Relaxed structures: Fm-3m Fe3Si(111) on P-3m1 AgScSe2(0001)

2 cells of Fe3Si(111) on 2 of AgScSe2(0001), with [10-1] along [2-1-10]; the film is strained by −2.0% and −2.0% in the plane and +2.2% along its normal. The learned potential PET-MAD placed the film on the substrate, for up to three pairs of terminations. DFT then relaxed up to 6 Å on each side of the interface, with the rest of the substrate held and the rest of the film rigid, and the same atoms of each slab alone.

The interface (8 Ag, 24 Fe, 8 Sc, 16 Se and 8 Si atoms), relaxed in r2SCAN+rVV10:
64
Lattice="-1.9425 3.3646 0 -5.8276 -3.3646 0 0 0 53.76" pbc="T T F"
Ag -0.022 -0.001 7.365
Se -5.79 -1.094 8.693
Se -1.976 -1.135 8.696
Sc -3.844 0.032 10.197
Sc -0.037 -0.017 10.289
Se -3.878 -2.237 11.728
Se -1.942 1.124 11.799
Ag -3.885 0 13.528
Ag 0 0 13.528
Se -5.828 -1.122 15.285
Se -1.943 -1.122 15.285
Sc -3.885 0 16.823
Sc 0 0 16.823
Se -3.885 -2.243 18.361
Se -1.943 1.121 18.361
Ag -3.885 0 20.119
Ag 0 0 20.119
Se -5.828 -1.122 21.877
Se -1.943 -1.122 21.877
Sc -3.885 0 23.414
Sc 0 0 23.414
Se -3.885 -2.243 24.952
Se -1.943 1.121 24.952
Ag -3.885 0 26.71
Ag 0 0 26.71
Se -5.825 -1.116 28.427
Se -1.982 -1.14 28.489
Sc -0.01 -0.002 29.91
Sc -3.91 -0.01 30.054
Se -3.978 -2.292 31.528
Se -1.884 1.16 31.49
Ag -2.01 -1.155 33.047
Fe -1.659 1.291 34.046
Fe -4.143 -2.386 34.064
Fe -3.817 0.046 34.872
Fe -0.085 -0.042 35.16
Fe -5.775 -1.084 35.62
Fe -2.022 -1.161 35.747
Si -3.92 -2.256 36.64
Si -1.955 1.121 36.598
Fe -3.91 -0.007 37.361
Fe -0.031 -0.011 37.467
Fe -5.841 -1.123 38.226
Fe -1.979 -1.136 38.242
Fe -3.91 -2.25 39.071
Fe -1.969 1.113 39.054
Si -3.914 -0.01 39.856
Si -0.029 -0.01 39.856
Fe -5.857 -1.131 40.684
Fe -1.972 -1.131 40.684
Fe -3.914 -2.253 41.511
Fe -1.972 1.112 41.511
Fe -3.914 -0.01 42.339
Fe -0.029 -0.01 42.339
Si -5.857 -1.131 43.167
Si -1.972 -1.131 43.167
Fe -3.914 -2.253 43.994
Fe -1.972 1.112 43.994
Fe -3.914 -0.01 44.822
Fe -0.029 -0.01 44.822
Fe -5.857 -1.131 45.649
Fe -1.972 -1.131 45.649
Si -3.914 -2.253 46.477
Si -1.972 1.112 46.477

The slab of P-3m1 AgScSe2(0001) alone (8 Ag, 8 Sc and 16 Se atoms), relaxed in r2SCAN+rVV10:
32
Lattice="-1.9425 3.3646 0 -5.8276 -3.3646 0 0 0 38.4" pbc="T T F"
Ag -0.022 -0.001 6.592
Se -5.79 -1.094 7.919
Se -1.976 -1.135 7.922
Sc -3.844 0.032 9.424
Sc -0.037 -0.017 9.515
Se -3.878 -2.237 10.954
Se -1.942 1.124 11.025
Ag -3.885 0 12.754
Ag 0 0 12.754
Se -5.828 -1.122 14.512
Se -1.943 -1.122 14.512
Sc -3.885 0 16.049
Sc 0 0 16.049
Se -3.885 -2.243 17.587
Se -1.943 1.121 17.587
Ag -3.885 0 19.345
Ag 0 0 19.345
Se -5.828 -1.122 21.103
Se -1.943 -1.122 21.103
Sc -3.885 0 22.64
Sc 0 0 22.64
Se -3.885 -2.243 24.178
Se -1.943 1.121 24.178
Ag -3.885 0 25.936
Ag 0 0 25.936
Se -5.817 -1.123 27.662
Se -3.902 2.226 27.716
Sc -7.761 -0.003 29.15
Sc -3.897 -0.016 29.307
Se -5.931 1.053 30.753
Se -1.82 1.183 30.762
Ag -3.941 2.201 31.799

The strained slab of Fm-3m Fe3Si(111) alone (24 Fe and 8 Si atoms), relaxed in r2SCAN+rVV10:
32
Lattice="-1.9425 3.3646 0 -5.8276 -3.3646 0 0 0 25.6" pbc="T T F"
Fe -3.909 -2.247 6.62
Fe -1.967 1.118 6.619
Fe -3.906 0.005 7.55
Fe -0.022 0.005 7.55
Fe -5.851 -1.119 8.156
Fe -1.966 -1.119 8.156
Si -3.911 -2.246 9.171
Si -1.969 1.119 9.171
Fe -3.915 -0.007 9.931
Fe -0.03 -0.007 9.931
Fe -5.854 -1.125 10.751
Fe -1.969 -1.125 10.751
Fe -3.91 -2.246 11.595
Fe -1.967 1.119 11.595
Si -3.915 -0.006 12.386
Si -0.03 -0.006 12.386
Fe -5.857 -1.128 13.214
Fe -1.972 -1.128 13.214
Fe -3.915 -2.249 14.041
Fe -1.972 1.115 14.041
Fe -3.915 -0.006 14.869
Fe -0.03 -0.006 14.869
Si -5.857 -1.128 15.697
Si -1.972 -1.128 15.697
Fe -3.915 -2.249 16.524
Fe -1.972 1.115 16.524
Fe -3.915 -0.006 17.352
Fe -0.03 -0.006 17.352
Fe -5.857 -1.128 18.18
Fe -1.972 -1.128 18.18
Si -3.915 -2.249 19.007
Si -1.972 1.115 19.007

The interface (8 Ag, 24 Fe, 8 Sc, 16 Se and 8 Si atoms), relaxed in r2SCAN+rVV10:
64
Lattice="-1.9425 3.3646 0 -5.8276 -3.3646 0 0 0 53.76" pbc="T T F"
Ag -0.022 -0.001 7.273
Se -5.79 -1.094 8.601
Se -1.976 -1.135 8.604
Sc -3.844 0.032 10.105
Sc -0.037 -0.017 10.197
Se -3.878 -2.237 11.636
Se -1.942 1.124 11.707
Ag -3.885 0 13.436
Ag 0 0 13.436
Se -5.828 -1.122 15.193
Se -1.943 -1.122 15.193
Sc -3.885 0 16.731
Sc 0 0 16.731
Se -3.885 -2.243 18.269
Se -1.943 1.121 18.269
Ag -3.885 0 20.027
Ag 0 0 20.027
Se -5.828 -1.122 21.784
Se -1.943 -1.122 21.784
Sc -3.885 0 23.322
Sc 0 0 23.322
Se -3.885 -2.243 24.86
Se -1.943 1.121 24.86
Ag -3.885 0 26.618
Ag 0 0 26.618
Se -5.805 -1.106 28.33
Se -1.997 -1.151 28.424
Sc -0.015 -0.006 29.782
Sc -3.902 -0.007 30.017
Se -1.78 1.218 31.413
Se -4.043 -2.331 31.492
Ag -1.988 -1.144 32.497
Fe -3.915 -2.257 34.055
Fe -1.973 1.108 34.096
Fe -5.843 -1.126 34.927
Fe -1.98 -1.139 35.024
Si -0.021 -0.008 35.707
Si -3.916 -0.013 35.773
Fe -3.921 -2.259 36.483
Fe -1.956 1.118 36.487
Fe -5.849 -1.13 37.386
Fe -1.971 -1.133 37.404
Fe -3.91 -0.01 38.205
Fe -0.026 -0.01 38.181
Si -3.91 -2.253 38.98
Si -1.964 1.114 38.975
Fe -5.846 -1.127 39.809
Fe -1.961 -1.127 39.809
Fe -3.903 -0.006 40.637
Fe -0.018 -0.006 40.637
Fe -3.903 -2.249 41.464
Fe -1.961 1.116 41.464
Si -5.846 -1.127 42.292
Si -1.961 -1.127 42.292
Fe -3.903 -0.006 43.12
Fe -0.018 -0.006 43.12
Fe -3.903 -2.249 43.947
Fe -1.961 1.116 43.947
Fe -5.846 -1.127 44.775
Fe -1.961 -1.127 44.775
Si -3.903 -0.006 45.603
Si -0.018 -0.006 45.603
Fe -3.903 -2.249 46.43
Fe -1.961 1.116 46.43

The strained slab of Fm-3m Fe3Si(111) alone (24 Fe and 8 Si atoms), relaxed in r2SCAN+rVV10:
32
Lattice="-1.9425 3.3646 0 -5.8276 -3.3646 0 0 0 25.6" pbc="T T F"
Fe -3.914 -2.254 6.733
Fe -1.972 1.11 6.733
Fe -5.855 -1.132 7.547
Fe -1.97 -1.132 7.547
Si -3.913 -0.011 8.296
Si -0.028 -0.011 8.296
Fe -3.911 -2.253 9.079
Fe -1.969 1.112 9.079
Fe -5.855 -1.132 9.962
Fe -1.97 -1.132 9.962
Fe -3.913 -0.011 10.766
Fe -0.028 -0.011 10.766
Si -3.911 -2.252 11.551
Si -1.968 1.112 11.551
Fe -5.849 -1.129 12.386
Fe -1.964 -1.129 12.386
Fe -3.907 -0.007 13.214
Fe -0.022 -0.007 13.214
Fe -3.907 -2.25 14.041
Fe -1.964 1.114 14.041
Si -5.849 -1.129 14.869
Si -1.964 -1.129 14.869
Fe -3.907 -0.007 15.697
Fe -0.022 -0.007 15.697
Fe -3.907 -2.25 16.524
Fe -1.964 1.114 16.524
Fe -5.849 -1.129 17.352
Fe -1.964 -1.129 17.352
Si -3.907 -0.007 18.18
Si -0.022 -0.007 18.18
Fe -3.907 -2.25 19.007
Fe -1.964 1.114 19.007

The interface (8 Ag, 24 Fe, 8 Sc, 16 Se and 8 Si atoms), relaxed in r2SCAN+rVV10:
64
Lattice="-1.9425 3.3646 0 -5.8276 -3.3646 0 0 0 53.76" pbc="T T F"
Ag -0.022 -0.001 7.087
Se -5.79 -1.094 8.415
Se -1.976 -1.135 8.418
Sc -3.844 0.032 9.919
Sc -0.037 -0.017 10.011
Se -3.878 -2.237 11.45
Se -1.942 1.124 11.521
Ag -3.885 0 13.249
Ag 0 0 13.249
Se -5.828 -1.122 15.007
Se -1.943 -1.122 15.007
Sc -3.885 0 16.545
Sc 0 0 16.545
Se -3.885 -2.243 18.083
Se -1.943 1.121 18.083
Ag -3.885 0 19.84
Ag 0 0 19.84
Se -5.828 -1.122 21.598
Se -1.943 -1.122 21.598
Sc -3.885 0 23.136
Sc 0 0 23.136
Se -3.885 -2.243 24.674
Se -1.943 1.121 24.674
Ag -3.885 0 26.431
Ag 0 0 26.431
Se -5.845 -1.122 28.24
Se -1.946 -1.114 28.164
Sc -3.857 0.027 29.705
Sc -0.057 -0.022 29.791
Se -3.907 -2.244 31.236
Se -1.973 1.115 31.295
Ag -4.063 -0.089 32.997
Si -6.1 -1.264 34.441
Si -2.118 -1.208 34.461
Fe -4.098 -2.352 34.883
Fe -2.191 0.993 34.941
Fe -0.221 -0.113 35.78
Fe -4.132 -0.129 35.873
Fe -6.07 -1.247 36.766
Fe -2.168 -1.237 36.768
Si -4.12 -2.365 37.486
Si -2.175 1.002 37.508
Fe -4.125 -0.124 38.329
Fe -0.232 -0.119 38.314
Fe -6.066 -1.245 39.18
Fe -2.176 -1.242 39.178
Fe -4.121 -2.365 39.969
Fe -2.179 0.999 39.969
Si -4.121 -0.122 40.796
Si -0.236 -0.122 40.796
Fe -6.064 -1.244 41.624
Fe -2.179 -1.244 41.624
Fe -4.121 -2.365 42.452
Fe -2.179 0.999 42.452
Fe -4.121 -0.122 43.279
Fe -0.236 -0.122 43.279
Si -6.064 -1.244 44.107
Si -2.179 -1.244 44.107
Fe -4.121 -2.365 44.934
Fe -2.179 0.999 44.934
Fe -4.121 -0.122 45.762
Fe -0.236 -0.122 45.762
Fe -6.064 -1.244 46.59
Fe -2.179 -1.244 46.59

The strained slab of Fm-3m Fe3Si(111) alone (24 Fe and 8 Si atoms), relaxed in r2SCAN+rVV10:
32
Lattice="-1.9425 3.3646 0 -5.8276 -3.3646 0 0 0 25.6" pbc="T T F"
Si -6.066 -1.244 6.821
Si -2.181 -1.244 6.821
Fe -4.125 -2.367 7.351
Fe -2.183 0.998 7.351
Fe -4.125 -0.124 8.222
Fe -0.24 -0.124 8.222
Fe -6.064 -1.244 9.166
Fe -2.179 -1.244 9.166
Si -4.124 -2.366 9.91
Si -2.181 0.998 9.91
Fe -4.126 -0.124 10.731
Fe -0.241 -0.124 10.731
Fe -6.068 -1.246 11.588
Fe -2.183 -1.246 11.588
Fe -4.126 -2.368 12.386
Fe -2.183 0.997 12.386
Si -4.126 -0.125 13.214
Si -0.241 -0.124 13.214
Fe -6.068 -1.246 14.041
Fe -2.183 -1.246 14.041
Fe -4.126 -2.368 14.869
Fe -2.183 0.997 14.869
Fe -4.126 -0.125 15.697
Fe -0.241 -0.124 15.697
Si -6.068 -1.246 16.524
Si -2.183 -1.246 16.524
Fe -4.126 -2.368 17.352
Fe -2.183 0.997 17.352
Fe -4.126 -0.125 18.18
Fe -0.241 -0.124 18.18
Fe -6.068 -1.246 19.007
Fe -2.183 -1.246 19.007
